Relaxed surfaces of RhTe (P-3m1)

Miller indices refer to the conventional cell with roughly a = 4.0 Å, c = 6.7 Å. A slab's termination, or an adsorbate's site, needn't be the most stable one. Unless it was free, the lattice is the bulk crystal's, which may come from another functional.

A (0001) slab (4 Rh and 4 Te atoms), relaxed in RPBE:
8
Lattice="4.1027 0 0 -2.0514 3.553 0 0 0 24.3992" pbc="T T F"
Te 0 2.369 5.915
Rh 2.051 1.184 6.894
Rh 0 2.369 8.582
Te 2.051 1.184 9.562
Te 0 2.369 14.838
Rh 2.051 1.184 15.818
Rh 0 2.369 17.506
Te 2.051 1.184 18.485

A (0001) slab with CO added as an adsorbate (1 C, 1 O, 12 Rh and 12 Te atoms), relaxed in RPBE with the first 15 atoms held:
26
Lattice="0 7.1061 0 -6.1541 3.553 0 0 0 24.3992" pbc="T T F"
Te -4.103 2.369 4.665
Te 0 2.369 4.665
Te -2.051 5.922 4.665
Rh -2.051 1.184 5.644
Rh -4.103 4.737 5.644
Rh 0 4.737 5.644
Rh -4.103 2.369 7.332
Rh 0 2.369 7.332
Rh -2.051 5.922 7.332
Te -2.051 1.184 8.312
Te -4.103 4.737 8.312
Te 0 4.737 8.312
Te -4.103 2.369 13.588
Te 0 2.369 13.588
Te -2.051 5.922 13.588
Rh -2.051 1.184 14.564
Rh -4.103 4.738 14.563
Rh 0 4.737 14.564
Rh -4.103 2.368 16.247
Rh 0 2.369 16.248
Rh -2.051 5.922 16.248
Te -2.051 1.185 17.224
Te -4.103 4.737 17.223
Te 0 4.738 17.224
C -4.242 4.781 21.708
O -3.706 5.594 22.3

A (0001) slab with CO added as an adsorbate (1 C, 1 O, 12 Rh and 12 Te atoms), relaxed in RPBE with the first 15 atoms held:
26
Lattice="0 7.1061 0 -6.1541 3.553 0 0 0 24.3992" pbc="T T F"
Te -4.103 2.369 4.665
Te 0 2.369 4.665
Te -2.051 5.922 4.665
Rh -2.051 1.184 5.644
Rh -4.103 4.737 5.644
Rh 0 4.737 5.644
Rh -4.103 2.369 7.332
Rh 0 2.369 7.332
Rh -2.051 5.922 7.332
Te -2.051 1.184 8.312
Te -4.103 4.737 8.312
Te 0 4.737 8.312
Te -4.103 2.369 13.588
Te 0 2.369 13.588
Te -2.051 5.922 13.588
Rh -2.002 1.212 14.656
Rh 0 4.681 14.656
Rh -4.152 4.766 14.656
Rh -4.102 2.369 16.18
Rh -2.052 5.922 16.18
Rh 0 2.369 17.012
Te -3.893 4.616 17.321
Te 0 4.98 17.321
Te -2.261 8.169 17.321
C 0 2.37 18.851
O 0 2.368 20.016

A (0001) slab (12 Rh and 12 Te atoms), relaxed in RPBE with the first 15 atoms held:
24
Lattice="0 7.1061 0 -6.1541 3.553 0 0 0 24.3992" pbc="T T F"
Te -4.103 2.369 4.665
Te 0 2.369 4.665
Te -2.051 5.922 4.665
Rh -2.051 1.184 5.644
Rh -4.103 4.737 5.644
Rh 0 4.737 5.644
Rh -4.103 2.369 7.332
Rh 0 2.369 7.332
Rh -2.051 5.922 7.332
Te -2.051 1.184 8.312
Te -4.103 4.737 8.312
Te 0 4.737 8.312
Te -4.103 2.369 13.588
Te 0 2.369 13.588
Te -2.051 5.922 13.588
Rh -2.051 1.185 14.564
Rh -4.103 4.738 14.564
Rh 0 4.737 14.564
Rh -4.102 2.369 16.247
Rh 0 2.369 16.248
Rh -2.052 5.922 16.247
Te -2.051 1.184 17.224
Te -4.103 4.737 17.224
Te 0 4.738 17.223
